Relaxed point defects in BaSr2AlO4F (I4/mcm)

Each is one defect in a periodic cell, named by the atoms that it adds and removes. Nearby atoms may have rearranged, and its site needn't be the most stable one. Unless it was free, the lattice is the bulk crystal's, which may come from another functional.

Sr in place of one O atom (Al8Ba8F8O31Sr17, charge -1, atomic moments summing to 0.5 μB), loosely relaxed in r2SCAN:
72
Lattice="-6.9011 -6.9011 0 6.9011 -6.9011 0 0 0 11.2063" pbc="T T T"
F 3.433 -10.336 0
Sr 1.173 -9.159 0.095
Sr 2.281 -5.74 0.056
O 0.856 -11.366 1.55
O -1.209 -9.556 1.467
O -4.556 -7.87 1.619
O 2.769 -7.767 1.633
O -2.806 -5.877 1.58
O 4.681 -5.948 1.573
O 0.913 -4.384 1.585
O -0.957 -2.473 1.65
Ba -0.669 -6.881 2.496
Al -0.021 -10.233 2.738
Ba 0.03 -13.73 2.788
Ba -3.421 -10.291 2.759
Al -3.661 -6.903 2.784
Al 3.746 -6.769 2.764
Ba -3.433 -3.519 2.788
Al -0.003 -3.456 2.787
Sr 1.539 -7.855 3.739
O 2.845 -5.67 3.826
O -2.703 -7.865 3.944
O -0.992 -4.413 3.934
O -0.92 -11.276 3.974
O 4.395 -7.834 4.043
O -4.51 -5.94 3.981
O 0.942 -2.545 3.988
Sr 1.238 -4.704 5.506
Sr 1.15 -11.524 5.616
F -3.456 -10.337 5.641
Sr -1.185 -9.208 5.565
Sr -4.637 -8.092 5.612
F 0.108 -6.953 5.629
Sr -2.271 -5.782 5.615
Sr 4.655 -5.722 5.591
Sr -1.092 -2.339 5.598
F 0.002 -0.043 5.603
F -3.286 -3.567 5.811
Sr 2.555 -8.287 6.198
O -2.478 -7.846 7.219
O 2.592 -5.969 7.249
O -0.895 -4.51 7.229
O 0.946 -2.539 7.246
O -0.966 -11.355 7.277
O 0.912 -9.433 7.312
O -4.406 -5.971 7.256
O 4.561 -7.851 7.41
Al -0.038 -10.382 8.431
Ba -6.869 -6.92 8.39
Al -3.448 -6.935 8.386
Ba 0.001 -6.931 8.408
Al 0.018 -3.531 8.389
Ba 3.444 -3.485 8.385
Al 3.522 -6.859 8.485
Ba -3.43 -3.571 8.515
O -1.007 -9.402 9.533
O -4.404 -7.909 9.519
O 0.97 -4.485 9.544
O 0.955 -11.313 9.556
O 2.513 -7.852 9.552
O -2.515 -5.966 9.551
O 4.407 -5.9 9.629
O -0.96 -2.623 9.573
Sr -2.392 -8.141 11.114
F -0.045 -6.928 11.117
F 3.349 -3.479 11.148
F 0.017 -0.074 11.109
Sr -1.122 -11.485 11.171
Sr 4.662 -8.059 11.194
Sr -4.694 -5.756 11.181
Sr -1.198 -4.617 11.203
Sr 1.117 -2.334 11.184

Sr in place of one O atom (Al8Ba8F8O31Sr17, charge -3, atomic moments summing to 0.5 μB), loosely relaxed in r2SCAN:
72
Lattice="-6.9011 -6.9011 0 6.9011 -6.9011 0 0 0 11.2063" pbc="T T T"
Sr -1.233 -4.63 0.027
Sr 2.26 -5.771 0.12
Sr 1.17 -9.111 0.167
O 0.824 -11.422 1.532
O -1.207 -9.582 1.453
O -2.878 -5.827 1.518
O -4.524 -7.878 1.616
O 2.919 -7.838 1.598
O 4.714 -5.945 1.56
O 0.935 -4.336 1.593
O -0.928 -2.443 1.63
Ba -0.72 -6.806 2.595
Al 0.009 -10.217 2.73
Ba 0.066 -13.724 2.782
Ba -3.398 -10.287 2.756
Al -3.612 -6.899 2.792
Al 3.806 -6.804 2.752
Ba -3.442 -3.502 2.777
Al -0.001 -3.42 2.791
Sr 1.533 -7.834 3.642
O 2.923 -5.676 3.789
O -0.888 -11.296 3.977
O -2.787 -7.963 3.999
O 4.476 -7.833 4.043
O -4.503 -5.952 3.989
O -0.995 -4.305 3.983
O 0.961 -2.515 3.98
Sr 1.231 -4.774 5.429
Sr -1.189 -9.209 5.542
Sr 1.154 -11.506 5.603
Sr -4.64 -8.104 5.616
Sr -2.273 -5.786 5.575
Sr 4.659 -5.734 5.579
Sr -1.09 -2.346 5.613
F 0.003 -0.043 5.62
F 3.426 -3.484 5.654
F 0.063 -7.003 5.762
F -3.298 -3.559 5.816
Sr 2.483 -8.262 6.155
O -2.503 -7.863 7.227
O 2.585 -5.953 7.244
O -0.896 -4.51 7.231
O -0.967 -11.348 7.265
O -4.413 -5.966 7.257
O 0.942 -2.527 7.271
O 0.937 -9.44 7.37
O 4.54 -7.852 7.402
Al -0.05 -10.389 8.442
Ba -6.876 -6.921 8.384
Al -3.453 -6.93 8.384
Ba -0.015 -6.938 8.431
Al 0.021 -3.546 8.393
Ba 3.437 -3.484 8.383
Al 3.507 -6.853 8.473
Ba -3.451 -3.549 8.507
O 0.919 -11.36 9.542
O -1.035 -9.414 9.531
O -4.412 -7.901 9.519
O -2.518 -5.961 9.537
O 2.503 -7.813 9.569
O 4.425 -5.901 9.602
O 0.977 -4.491 9.552
O -0.953 -2.625 9.566
F -0.095 -6.897 11.109
F 3.345 -3.493 11.141
F 0.025 -0.094 11.093
Sr -1.119 -11.48 11.167
F 3.417 -10.324 11.169
Sr -2.383 -8.118 11.156
Sr 4.682 -8.054 11.162
Sr -4.71 -5.759 11.17
Sr 1.126 -2.345 11.186

Al in place of one F atom (Al9Ba8F7O32Sr16, charge +2), loosely relaxed in r2SCAN:
72
Lattice="-6.9011 -6.9011 0 6.9011 -6.9011 0 0 0 11.2063" pbc="T T T"
F -3.35 -10.426 0.009
Sr 1.133 -9.183 0.003
Sr -2.266 -8.08 0.042
F -0.012 -6.914 0.003
Sr -1.177 -4.694 0.027
Sr 4.55 -8.084 0.072
Sr -4.517 -5.604 0.101
Sr 1.367 -2.744 0.454
O 0.959 -11.285 1.635
O -0.954 -9.384 1.644
O -4.335 -7.885 1.643
O 2.49 -7.875 1.64
O 4.428 -6.005 1.62
O -0.922 -2.618 1.631
O -2.464 -5.942 1.668
O 0.906 -4.602 1.778
Al 0.003 -10.335 2.793
Ba 3.453 -10.339 2.84
Al -3.419 -6.903 2.824
Al 3.447 -6.922 2.799
Ba 0.015 -0.037 2.765
Ba -3.341 -10.381 2.885
Ba -0.005 -6.949 2.852
Al -0.05 -3.552 2.886
O -0.967 -11.287 3.939
O 4.407 -7.885 3.94
O -4.395 -5.934 3.943
O 0.963 -2.547 3.928
O 0.957 -9.39 3.964
O -2.494 -7.855 4.001
O 2.531 -5.949 3.98
O -1.01 -4.414 4.076
F 6.874 -6.876 5.428
Sr 1.175 -11.445 5.485
Sr 4.546 -5.716 5.499
F 3.431 -10.331 5.612
Sr -1.183 -9.144 5.636
Sr -4.618 -8.075 5.555
Sr 2.27 -8.04 5.612
Sr 1.166 -4.605 5.632
F 3.452 -3.453 5.598
Sr -1.184 -2.299 5.612
F -0.043 -6.856 5.677
Sr -2.33 -5.718 5.668
O -1.009 -11.168 7.199
O 4.393 -7.849 7.243
O -4.478 -5.894 7.221
O 1.033 -2.503 7.207
O 0.953 -9.332 7.252
O -2.642 -7.878 7.331
O 2.475 -5.924 7.281
O -1.034 -4.243 7.459
Ba -0.193 -13.44 7.93
Al -0.016 -10.263 8.399
Ba 3.35 -10.344 8.368
Al -3.61 -6.871 8.419
Ba -0.057 -6.851 8.44
Al 3.433 -6.905 8.409
Ba 3.471 -3.48 8.386
Al 0.111 -3.322 8.461
O 0.925 -11.286 9.521
O 4.44 -5.957 9.531
O -0.971 -9.352 9.572
O 2.507 -7.854 9.594
O -4.783 -7.704 9.58
O -2.626 -6.023 9.625
O 0.923 -4.346 9.676
O -0.487 -2.059 9.657
Al 0.499 -0.725 10.281
F -3.375 -3.419 11.148
Sr -1.129 -11.536 11.182
Sr 2.304 -5.841 11.203

Al in place of one F atom (Al9Ba8F7O32Sr16, charge +4), loosely relaxed in r2SCAN:
72
Lattice="-6.9011 -6.9011 0 6.9011 -6.9011 0 0 0 11.2063" pbc="T T T"
Sr -4.549 -5.744 0.009
Sr 1.183 -2.186 0.021
Sr 1.131 -9.163 0.14
Sr -2.238 -8.076 0.079
Sr 4.47 -8.099 0.119
F 0.03 -6.925 0.053
Sr 2.178 -5.68 0.097
Sr -1.13 -4.648 0.107
F 3.388 -3.42 0.058
Sr -1.293 -11.437 0.245
O 0.928 -11.353 1.628
O -4.471 -7.706 1.608
O -0.916 -2.421 1.6
O -0.934 -9.403 1.708
O 2.453 -7.869 1.688
O 4.407 -6.037 1.678
O -2.457 -5.929 1.654
O 0.941 -4.395 1.674
Ba 0.008 -13.788 2.828
Al 0.025 -10.37 2.841
Al -3.42 -6.87 2.786
Ba -0.014 -6.885 2.842
Al 3.417 -6.935 2.847
Ba -3.421 -3.465 2.837
Ba 3.429 -3.495 2.816
Al 0.005 -3.405 2.792
O -2.48 -7.919 3.888
O 1.004 -2.477 3.919
O -0.917 -11.326 4.008
O 0.986 -9.434 4.008
O 4.35 -7.881 4.023
O 2.477 -5.962 3.994
O -4.295 -5.932 4.011
O -0.966 -4.31 3.978
Sr -4.427 -8.181 5.34
F -6.815 -6.914 5.43
Sr 1.258 -11.511 5.512
Sr 4.609 -5.778 5.543
Sr -1.138 -2.243 5.541
F -3.368 -10.418 5.635
F 3.455 -10.232 5.633
Sr -1.143 -9.205 5.565
Sr 2.238 -8.062 5.551
Sr -2.22 -5.655 5.62
Sr 1.16 -4.623 5.594
F -0.022 -6.933 5.651
O 1.148 -2.613 7.164
O -2.391 -7.912 7.267
O 2.247 -6.037 7.301
O -1.113 -4.041 7.341
O 0.845 -9.912 7.396
O -3.975 -5.716 7.372
O 4.586 -7.474 7.536
O -1.181 -11.891 7.575
Ba -5.921 -7.116 7.816
Ba 3.479 -10.281 8.377
Al 0.027 -3.232 8.373
Al -0.161 -10.793 8.55
Ba -3.495 -10.293 8.455
Ba -0.008 -7.102 8.465
Al 3.182 -6.89 8.47
Al -3.121 -6.847 8.466
Al 5.564 -6.435 8.805
O -0.68 -1.371 9.449
O 0.153 -12.307 9.631
O 2.371 -7.958 9.569
O -4.179 -7.809 9.56
O -0.86 -9.658 9.698
O -2.223 -5.979 9.664
O 4.151 -5.952 9.715
O 0.759 -4.081 9.696
F -3.477 -3.479 11.129

Al in place of one F atom (Al9Ba8F7O32Sr16, charge -2, atomic moments summing to 0.9 μB), relaxed in r2SCAN:
72
Lattice="-6.9011 -6.9011 0 6.9011 -6.9011 0 0 0 11.2063" pbc="T T T"
Sr 1.146 -9.218 0
Sr -2.268 -8.066 0
F 0.002 -6.901 -0.001
Sr 2.272 -5.737 -0.001
Sr -4.417 -5.647 0.001
Sr -1.144 -4.585 -0.001
F -3.449 -3.451 -0.001
Sr 1.316 -2.425 0.005
O 1.126 -11.138 1.705
O -0.93 -9.37 1.68
O -4.14 -8.065 1.714
O 2.446 -7.851 1.682
O -2.445 -5.951 1.684
O 4.156 -5.749 1.713
O 0.933 -4.433 1.682
O -1.121 -2.662 1.704
Al 0.047 -10.314 2.821
Al -3.376 -6.949 2.826
Ba 0.001 -6.901 2.809
Al 3.379 -6.857 2.826
Ba -3.449 -3.451 2.823
Al -0.045 -3.487 2.822
Ba 3.455 -3.454 2.841
Ba 6.896 -6.899 2.894
O -0.904 -11.301 3.97
O 0.946 -9.36 4.021
O -2.419 -7.83 4.035
O 4.378 -7.807 3.967
O -4.381 -6.002 3.965
O 2.423 -5.972 4.032
O -0.944 -4.442 4.021
O 0.907 -2.5 3.97
Sr 1.182 -11.526 5.603
Sr -1.122 -9.191 5.602
Sr -4.614 -8.072 5.601
Sr 2.282 -8.038 5.602
F 0.001 -6.902 5.603
Sr -2.279 -5.766 5.602
Sr 4.616 -5.732 5.604
Sr 1.125 -4.613 5.602
F -3.449 -3.452 5.602
F 3.452 -3.451 5.602
Sr -1.18 -2.278 5.604
F 0.001 -0.001 5.604
O -0.905 -11.303 7.236
O 0.947 -9.363 7.184
O -2.42 -7.833 7.173
O 4.383 -7.802 7.24
O -4.376 -5.997 7.239
O 2.421 -5.972 7.17
O -0.944 -4.444 7.184
O 0.907 -2.503 7.236
Ba -6.895 -6.904 8.314
Al 0.047 -10.316 8.383
Al -3.375 -6.947 8.379
Ba 0.002 -6.903 8.395
Al 3.378 -6.854 8.378
Ba -3.45 -3.452 8.382
Al -0.045 -3.489 8.384
Ba 3.449 -3.449 8.364
O 1.122 -11.143 9.501
O -0.931 -9.37 9.523
O -4.153 -8.054 9.493
O 2.447 -7.851 9.521
O -2.443 -5.953 9.523
O 4.146 -5.74 9.491
O 0.932 -4.434 9.525
O -1.124 -2.665 9.5
Sr -1.313 -11.378 11.201
Sr 4.42 -8.155 11.204
F 3.452 -3.451 11.205
Al 0.002 -0.002 11.205

Al in place of one F atom (Al9Ba8F7O32Sr16, charge -4), loosely relaxed in r2SCAN:
72
Lattice="-6.9011 -6.9011 0 6.9011 -6.9011 0 0 0 11.2063" pbc="T T T"
Sr -1.276 -11.399 -0.001
Al -6.887 -6.91 0.023
F 0.002 -6.896 0.001
O 1.202 -11.002 1.733
O -0.919 -9.327 1.692
O -4.088 -8.118 1.731
O 2.428 -7.821 1.694
O -2.432 -5.976 1.694
O 4.114 -5.708 1.737
O 0.922 -4.47 1.691
O -1.207 -2.796 1.734
Al 0.06 -10.268 2.826
Al -3.372 -6.964 2.824
Ba -0.002 -6.898 2.815
Al 3.369 -6.845 2.83
Ba -3.452 -3.454 2.839
Al -0.058 -3.527 2.825
Ba 3.455 -3.454 2.838
Ba 6.88 -6.89 2.889
O -0.907 -11.249 3.972
O 4.346 -7.816 3.975
O -4.359 -6.002 3.969
O 0.908 -2.544 3.968
O 0.93 -9.321 4.051
O -2.42 -7.829 4.052
O 2.423 -5.969 4.052
O -0.929 -4.477 4.05
Sr 1.173 -11.546 5.604
Sr -1.122 -9.186 5.602
Sr -4.64 -8.073 5.603
Sr 2.284 -8.024 5.6
F -6.892 -6.906 5.614
F 0 -6.9 5.605
Sr -2.285 -5.778 5.6
Sr 4.644 -5.731 5.604
Sr 1.124 -4.614 5.601
F -3.451 -3.455 5.604
F 3.452 -3.451 5.603
Sr -1.17 -2.261 5.603
O -0.911 -11.25 7.233
O 0.935 -9.33 7.154
O -2.425 -7.834 7.151
O 4.348 -7.816 7.231
O -4.353 -5.993 7.233
O 2.427 -5.969 7.154
O -0.928 -4.477 7.154
O 0.91 -2.548 7.235
Ba 6.889 -6.895 8.338
Al 0.057 -10.271 8.377
Al -3.37 -6.961 8.376
Ba -0.001 -6.902 8.392
Al 3.369 -6.848 8.376
Ba -3.451 -3.455 8.372
Al -0.056 -3.529 8.378
Ba 3.457 -3.457 8.372
O 1.192 -11.019 9.47
O -0.918 -9.326 9.511
O -4.102 -8.105 9.469
O 2.424 -7.822 9.51
O -2.428 -5.978 9.507
O 4.128 -5.718 9.468
O 0.922 -4.475 9.51
O -1.201 -2.789 9.465
F 3.45 -10.346 11.2
Sr 1.168 -9.186 11.205
Sr 4.498 -8.183 11.204
Sr -2.283 -8.068 11.204
Sr 2.294 -5.734 11.204
Sr -4.492 -5.611 11.202
Sr -1.168 -4.608 11.204
F 3.461 -3.461 11.198
Sr 1.302 -2.41 11.202

Al in place of one F atom (Al9Ba8F7O32Sr16, charge +3, atomic moments summing to 0.3 μB), relaxed in r2SCAN:
72
Lattice="-6.9011 -6.9011 0 6.9011 -6.9011 0 0 0 11.2063" pbc="T T T"
Sr 4.645 -8.14 0.03
F -3.441 -10.306 0.089
Sr 1.214 -9.119 0.13
Sr -2.216 -8.061 0.089
F 0.056 -6.896 0.07
Sr -4.573 -5.81 0.086
Sr 2.282 -5.718 0.127
Sr -1.143 -4.642 0.06
Sr 1.196 -2.358 0.131
Sr -1.2 -11.445 0.219
O 0.953 -11.324 1.609
O -0.923 -9.398 1.723
O 2.544 -7.911 1.68
O -4.439 -7.823 1.668
O -2.5 -5.953 1.668
O 4.441 -6.009 1.674
O 0.97 -4.39 1.692
O -0.96 -2.512 1.655
Al 0.042 -10.386 2.838
Al 3.48 -6.957 2.83
Al -3.454 -6.899 2.824
Ba -0.004 -6.909 2.831
Ba -3.424 -3.485 2.827
Al -0.011 -3.454 2.831
Ba 3.433 -3.448 2.833
Ba 0.015 -0.024 2.834
O 2.5 -5.985 3.943
O -0.909 -11.345 3.993
O 1.002 -9.461 3.989
O -2.528 -7.888 3.969
O -4.383 -5.94 3.998
O -0.96 -4.401 3.99
O 0.927 -2.484 3.986
O 4.412 -7.874 4.056
Sr -1.193 -9.199 5.544
Sr -4.564 -8.1 5.516
Sr 2.212 -8.131 5.534
Sr 4.571 -5.737 5.465
Sr 1.228 -11.57 5.624
F -0.016 -6.973 5.592
Sr -2.268 -5.765 5.597
Sr 1.158 -4.701 5.574
F 3.411 -3.475 5.577
Sr -1.086 -2.331 5.565
F 3.512 -10.285 5.697
F -6.827 -6.922 5.689
O 2.424 -6.178 7.155
O -1.007 -4.495 7.244
O 0.993 -2.738 7.221
O -1.332 -11.096 7.305
O 0.998 -9.57 7.281
O -2.398 -7.88 7.289
O -4.305 -5.948 7.353
O 4.963 -7.015 7.685
Al -0.109 -10.274 8.401
Ba 0.029 -6.94 8.433
Al -0.018 -3.644 8.414
Ba -3.349 -3.55 8.43
Ba 3.263 -3.265 8.428
Ba 0.572 -0.574 8.405
Al -3.269 -6.883 8.452
Al 3.347 -6.791 8.481
Al 5.484 -5.499 8.469
O 0.107 -11.877 9.24
O -0.948 -2.603 9.513
O -4.187 -7.892 9.641
O 2.644 -7.9 9.598
O -2.416 -5.903 9.625
O 4.146 -5.552 9.584
O 0.973 -4.52 9.578
O -0.741 -9.331 9.706
F 3.377 -10.414 11.16

Al in place of one F atom (Al9Ba8F7O32Sr16, charge +1, atomic moments summing to 0.5 μB), loosely relaxed in r2SCAN:
72
Lattice="-6.9011 -6.9011 0 6.9011 -6.9011 0 0 0 11.2063" pbc="T T T"
Sr 1.133 -9.177 0.004
Sr -2.277 -8.08 0.044
F -0.015 -6.908 0.008
Sr -1.176 -4.679 0.033
Sr 4.578 -8.088 0.073
Sr -4.534 -5.612 0.081
Sr 1.388 -2.741 0.41
O 0.969 -11.287 1.639
O 2.496 -7.872 1.646
O 4.433 -5.998 1.619
O -0.944 -9.377 1.653
O -4.246 -7.967 1.71
O -2.462 -5.939 1.672
O -0.986 -2.678 1.665
O 0.893 -4.62 1.778
Ba 0.043 -0.078 2.724
Al 0.006 -10.344 2.792
Al -3.388 -6.91 2.841
Al 3.458 -6.919 2.798
Ba -3.445 -3.448 2.831
Ba -3.342 -10.381 2.867
Ba 0.004 -6.951 2.854
Al -0.056 -3.576 2.885
O -0.963 -11.288 3.945
O 4.411 -7.886 3.941
O -4.384 -5.94 3.945
O 0.958 -2.565 3.927
O 0.96 -9.398 3.962
O -2.456 -7.827 4.037
O 2.537 -5.95 3.977
O -1.004 -4.435 4.095
F -0.001 -0.018 5.383
Sr 1.168 -11.466 5.49
Sr 4.567 -5.72 5.496
F -3.443 -10.356 5.586
F 3.426 -10.339 5.607
Sr -1.175 -9.142 5.642
Sr -4.62 -8.079 5.558
Sr 2.273 -8.038 5.6
Sr 1.163 -4.602 5.628
Sr -1.182 -2.301 5.61
F -0.04 -6.854 5.678
Sr -2.33 -5.723 5.69
O -1.008 -11.134 7.206
O 0.949 -9.303 7.223
O 4.357 -7.852 7.231
O -4.487 -5.897 7.23
O 2.45 -5.933 7.247
O 1.038 -2.518 7.198
O -2.656 -7.872 7.335
O -1.035 -4.237 7.454
Ba -0.226 -13.447 7.936
Ba 3.356 -10.332 8.372
Al -0.002 -10.225 8.39
Al -3.639 -6.884 8.441
Al 3.399 -6.897 8.394
Ba -0.072 -6.831 8.439
Ba 3.463 -3.469 8.387
Al 0.102 -3.307 8.469
O 0.985 -11.173 9.52
O 4.357 -5.9 9.503
O -0.973 -9.323 9.559
O 2.488 -7.849 9.585
O -4.766 -7.733 9.63
O -2.631 -6.014 9.621
O 0.919 -4.373 9.65
O -0.511 -2.076 9.662
Al 0.445 -0.661 10.374
Sr -1.114 -11.56 11.142
F -3.317 -10.429 11.203
Sr 2.31 -5.833 11.204
F -3.381 -3.416 11.153

Al in place of one F atom (Al9Ba8F7O32Sr16, charge -1, atomic moments summing to 1.3 μB), loosely relaxed in r2SCAN:
72
Lattice="-6.9011 -6.9011 0 6.9011 -6.9011 0 0 0 11.2063" pbc="T T T"
Sr 1.144 -9.196 0
Sr 4.441 -8.179 0.001
Sr -2.291 -8.041 0
Sr 2.294 -5.763 0
Sr -4.441 -5.623 -0.001
Sr -1.141 -4.607 0.001
Sr 1.278 -2.462 0.001
O 1.104 -11.143 1.688
O -0.951 -9.373 1.671
O -4.242 -8.005 1.686
O 2.47 -7.853 1.673
O -2.469 -5.951 1.671
O 4.245 -5.801 1.687
O 0.954 -4.433 1.672
O -1.099 -2.658 1.688
Al 0.037 -10.312 2.818
Al -3.411 -6.939 2.817
Ba 0.001 -6.903 2.811
Al 3.412 -6.865 2.818
Ba -3.448 -3.451 2.833
Al -0.035 -3.491 2.818
Ba 3.451 -3.453 2.842
Ba -0.001 0 2.923
O -0.907 -11.304 3.967
O 0.943 -9.353 4.009
O -2.451 -7.843 4.008
O 4.402 -7.812 3.968
O -4.401 -5.993 3.966
O 2.452 -5.962 4.01
O -0.941 -4.451 4.008
O 0.91 -2.499 3.967
Sr 1.181 -11.505 5.604
F -3.448 -10.352 5.602
Sr -1.135 -9.19 5.603
Sr -4.602 -8.084 5.602
Sr 2.288 -8.039 5.604
F 0.001 -6.901 5.602
Sr -2.287 -5.766 5.603
Sr 4.605 -5.721 5.604
Sr 1.139 -4.611 5.603
F -3.449 -3.452 5.601
Sr -1.178 -2.299 5.602
F 0.001 -0.001 5.604
O -0.908 -11.304 7.238
O 0.944 -9.354 7.197
O -2.45 -7.843 7.197
O 4.404 -7.811 7.239
O -4.4 -5.992 7.239
O 2.453 -5.961 7.196
O -0.94 -4.451 7.196
O 0.91 -2.499 7.24
Ba -6.899 -6.901 8.285
Al 0.037 -10.313 8.387
Al -3.409 -6.938 8.388
Ba 0.002 -6.903 8.391
Al 3.413 -6.865 8.387
Ba -3.449 -3.451 8.368
Al -0.035 -3.491 8.388
Ba 3.45 -3.45 8.361
O 1.102 -11.145 9.517
O -0.951 -9.373 9.534
O -4.243 -8.001 9.519
O 2.471 -7.853 9.533
O -2.468 -5.95 9.534
O 4.244 -5.799 9.518
O 0.953 -4.433 9.534
O -1.101 -2.659 9.518
Al 0 -13.796 11.204
Sr -1.272 -11.348 11.204
F -3.447 -10.353 11.205
F 0.001 -6.902 11.205
F -3.449 -3.451 11.205

Al in place of one F atom (Al9Ba8F7O32Sr16, charge -3, atomic moments summing to 0.5 μB), loosely relaxed in r2SCAN:
72
Lattice="-6.9011 -6.9011 0 6.9011 -6.9011 0 0 0 11.2063" pbc="T T T"
Sr 1.163 -9.192 -0.001
Sr 4.453 -8.185 -0.001
Sr -2.289 -8.061 -0.001
Al -6.896 -6.904 0
F 0.001 -6.9 -0.001
Sr 2.293 -5.742 -0.001
Sr -4.449 -5.614 -0.001
Sr -1.16 -4.608 0
Sr 1.291 -2.451 0.004
O 1.181 -11.042 1.724
O -0.929 -9.344 1.689
O -4.133 -8.09 1.725
O 2.441 -7.831 1.691
O -2.444 -5.97 1.692
O 4.153 -5.73 1.726
O 0.93 -4.458 1.69
O -1.179 -2.755 1.728
Al 0.058 -10.281 2.827
Al -3.38 -6.96 2.828
Ba -0.001 -6.901 2.813
Ba 6.891 -6.903 2.847
Al 3.38 -6.847 2.829
Ba -3.45 -3.453 2.838
Al -0.055 -3.52 2.828
Ba 3.454 -3.455 2.839
O -0.9 -11.274 3.968
O 0.937 -9.329 4.041
O -2.427 -7.836 4.044
O 4.368 -7.808 3.972
O -4.377 -6.004 3.967
O 2.431 -5.963 4.042
O -0.936 -4.471 4.043
O 0.904 -2.528 3.969
Sr 1.172 -11.537 5.602
Sr -1.12 -9.186 5.602
Sr -4.634 -8.072 5.602
Sr 2.285 -8.024 5.602
F 0.002 -6.902 5.603
Sr -2.283 -5.781 5.603
Sr 4.636 -5.731 5.604
Sr 1.122 -4.617 5.603
F -3.45 -3.453 5.602
F 3.452 -3.451 5.602
Sr -1.171 -2.267 5.604
F 0.001 -0.001 5.609
O -0.904 -11.274 7.236
O 0.941 -9.335 7.162
O -2.429 -7.84 7.163
O 4.376 -7.804 7.237
O -4.368 -5.996 7.235
O 2.432 -5.964 7.161
O -0.935 -4.473 7.163
O 0.904 -2.529 7.238
Ba -3.449 -10.351 8.366
Al 0.057 -10.282 8.376
Al -3.378 -6.957 8.377
Ba -6.895 -6.899 8.37
Ba 0.002 -6.902 8.391
Al 3.382 -6.845 8.376
Ba -3.45 -3.451 8.365
Al -0.055 -3.521 8.378
O 1.176 -11.053 9.478
O -0.927 -9.344 9.514
O -4.149 -8.075 9.479
O 2.443 -7.831 9.512
O -2.439 -5.971 9.513
O 4.147 -5.724 9.478
O 0.931 -4.46 9.515
O -1.178 -2.756 9.479
Sr -1.282 -11.353 11.201
F 3.454 -3.454 11.201
F -3.45 -3.449 11.202

Al in place of one O atom (Al9Ba8F8O31Sr16, charge +1, atomic moments summing to 0.8 μB), relaxed in r2SCAN:
72
Lattice="-6.9011 -6.9011 0 6.9011 -6.9011 0 0 0 11.2063" pbc="T T T"
Sr 4.626 -8.093 0.001
Sr 2.26 -5.726 0
F 3.425 -10.359 0.053
F -0.006 -6.928 0.054
O 0.733 -11.554 1.481
O -1.205 -9.622 1.483
O -4.446 -7.898 1.627
O 4.293 -6.059 1.611
O -2.544 -5.997 1.612
O 0.976 -4.369 1.654
O -0.92 -2.474 1.653
O 2.356 -8.002 1.986
Al -0.179 -10.531 2.576
Al -3.505 -6.957 2.788
Ba -0.228 -6.572 2.767
Ba -3.121 -3.681 2.765
Ba 3.41 -3.456 2.797
Al 0.074 -3.375 2.811
Ba -0.004 -0.04 2.797
Al 3.464 -6.889 2.928
Al 1.46 -8.89 3.306
O -2.5 -7.851 3.939
O -4.401 -5.953 3.937
O -0.892 -11.247 4.006
O 4.486 -7.794 4.042
O 2.555 -5.869 4.04
O -0.898 -4.347 3.97
O 0.994 -2.455 3.989
Sr 1.22 -11.524 5.588
F -3.427 -10.322 5.618
Sr -1.171 -9.133 5.587
Sr -4.604 -8.055 5.621
F -6.869 -6.879 5.619
Sr 4.667 -5.686 5.632
F -0.01 -6.831 5.669
Sr -2.282 -5.733 5.668
Sr 1.19 -4.593 5.652
F -3.381 -3.46 5.668
Sr -1.142 -2.261 5.651
Sr 2.404 -7.948 5.887
O 0.96 -9.392 7.191
O -2.49 -7.844 7.238
O -4.392 -5.942 7.237
O -0.949 -11.302 7.251
O 4.434 -7.838 7.328
O 2.513 -5.919 7.328
O -0.951 -4.402 7.255
O 0.961 -2.491 7.276
Ba -3.444 -10.344 8.391
Al 0.016 -10.337 8.37
Ba -6.893 -6.896 8.391
Al -3.451 -6.903 8.398
Ba -0.027 -6.895 8.426
Ba -3.442 -3.478 8.425
Al -0.005 -3.456 8.413
Al 3.454 -6.899 8.477
O 0.982 -11.281 9.526
O -0.928 -9.371 9.527
O -4.406 -7.856 9.547
O -2.493 -5.945 9.549
O 2.485 -7.868 9.628
O 4.386 -5.965 9.611
O 0.917 -4.433 9.581
O -0.982 -2.533 9.58
Sr -1.222 -11.573 11.105
Sr -1.168 -4.618 11.131
F 3.378 -3.484 11.137
F -0.033 -0.072 11.138
Sr 1.1 -9.253 11.167
Sr -2.332 -8.107 11.169
Sr -4.655 -5.784 11.168
Sr 1.155 -2.296 11.168
